Relaxed crystal structures

N2S3Br (P-1), relaxed in r2SCAN+D4:
{"group": "P-1", "cell": {"a": 5.558, "b": 8.111, "c": 6.194, "alpha": 65.02, "beta": 79.74, "gamma": 80.78}, "sites": [["S", "2i", -0.0375, 0.1406, -0.3177], ["S", "2i", 0.227, 0.1649, -0.1188], ["S", "2i", -0.1691, 0.4226, -0.1733], ["N", "2i", -0.2111, 0.325, -0.3347], ["N", "2i", 0.1002, 0.3536, -0.1029], ["Br", "2i", 0.3976, -0.184, -0.2469]]}

NH3S2O2 (Cm), relaxed in r2SCAN+D4:
{"group": "Cm", "cell": {"a": 9.44, "b": 9.45, "c": 4.824, "beta": 119.5}, "sites": [["N", "4b", 0, 0.2304, 0], ["H", "4b", 0.0017, 0.2993, 0.171], ["H", "4b", 0.0185, 0.2865, 0.8365], ["H", "4b", 0.082, 0.1458, 0.101], ["S", "2a", 0.3718, 0, 0.4735], ["S", "2a", 0.803, 0, 0.5499], ["S", "4b", 0.2938, 0.3272, 0.7889], ["O", "2a", 0.2012, 0, 0.2035], ["O", "2a", 0.3757, 0, 0.7794], ["O", "4b", 0.4565, 0.1295, 0.4502]]}

O3N2H6S4 (P1), relaxed in r2SCAN+D4:
{"group": "P1", "cell": {"a": 6.841, "b": 6.783, "c": 6.03, "alpha": 118.57, "beta": 76.38, "gamma": 71.44}, "sites": [["S", "1a", 0.284, -0.145, -0.139], ["S", "1a", -0.359, 0.2439, 0.2595], ["S", "1a", -0.3898, 0.5391, 0.6269], ["S", "1a", 0.0218, -0.3376, -0.6704], ["O", "1a", 0.1945, -0.2568, 0.2609], ["O", "1a", 0.0057, -0.4962, 0.064], ["O", "1a", -0.2335, -0.0659, -0.4953], ["N", "1a", 0.3175, -0.0086, -0.3304], ["N", "1a", -0.3316, 0.3275, 0.0339], ["H", "1a", 0.4877, -0.0474, -0.4111], ["H", "1a", -0.4888, 0.4682, 0.0902], ["H", "1a", 0.2042, 0.1939, -0.1828], ["H", "1a", -0.2132, 0.3893, 0.0277], ["H", "1a", 0.2717, -0.0885, -0.492], ["H", "1a", -0.252, 0.0682, -0.3059]]}

N2S5O7 (P1), relaxed in r2SCAN+D4:
{"group": "P1", "cell": {"a": 7.869, "b": 5.891, "c": 4.97, "alpha": 94.44, "beta": 84.51, "gamma": 88.98}, "sites": [["S", "1a", 0.093, 0.241, -0.032], ["S", "1a", 0.1102, -0.2019, 0.1566], ["S", "1a", -0.2558, -0.2059, 0.1603], ["S", "1a", 0.4212, 0.0721, -0.3732], ["S", "1a", 0.4669, 0.4252, -0.0923], ["O", "1a", 0.1152, 0.0745, 0.2227], ["O", "1a", -0.235, 0.0186, 0.0725], ["O", "1a", -0.0625, -0.2584, 0.3068], ["O", "1a", 0.2412, -0.2919, 0.3007], ["O", "1a", -0.3744, -0.2281, 0.3961], ["O", "1a", 0.1168, -0.2477, -0.1302], ["O", "1a", -0.2529, -0.3921, -0.0471], ["N", "1a", 0.2926, 0.2592, -0.1591], ["N", "1a", 0.5725, 0.242, -0.3051]]}

N2S6O3 (P1), relaxed in PBE+D3:
{"group": "P1", "cell": {"a": 6.051, "b": 7.172, "c": 6.596, "alpha": 122.25, "beta": 109.12, "gamma": 65.82}, "sites": [["S", "1a", 0.244, 0, 0], ["S", "1a", -0.5713, 0.2882, 0.7561], ["S", "1a", -0.2973, -0.1352, 0.0547], ["S", "1a", -0.1941, -0.3491, 0.4432], ["S", "1a", 0.4722, 0.3374, -0.5135], ["S", "1a", 0.0637, 0.3197, -0.3021], ["O", "1a", -0.0991, -0.5888, 0.2596], ["O", "1a", -0.081, -0.4167, -0.2402], ["O", "1a", -0.041, -0.1973, -0.4666], ["N", "1a", 0.4695, 0.0917, -0.7721], ["N", "1a", 0.4657, 0.7912, -0.1473]]}

N2S7O5 (P1), relaxed in r2SCAN+D4:
{"group": "P1", "cell": {"a": 5.985, "b": 6.663, "c": 7.134, "alpha": 75.93, "beta": 76.72, "gamma": 83.27}, "sites": [["S", "1a", 0.244, 0, 0], ["S", "1a", 0.3264, 0.5902, -0.3867], ["S", "1a", 0.6608, -0.0074, -0.1565], ["S", "1a", -0.147, 0.5093, 0.1586], ["S", "1a", 0.4388, 0.4348, -0.1296], ["S", "1a", -0.0238, 0.5783, -0.3146], ["S", "1a", 0.3112, 0.2087, 0.398], ["O", "1a", -0.0609, 0.3137, 0.1013], ["O", "1a", -0.1139, 0.7011, -0.1451], ["O", "1a", 0.0183, 0.6155, 0.2143], ["O", "1a", 0.101, 0.1518, 0.5395], ["O", "1a", 0.5207, 0.0899, 0.4345], ["N", "1a", 0.4378, 0.181, -0.114], ["N", "1a", 0.4581, -0.1653, -0.0461]]}
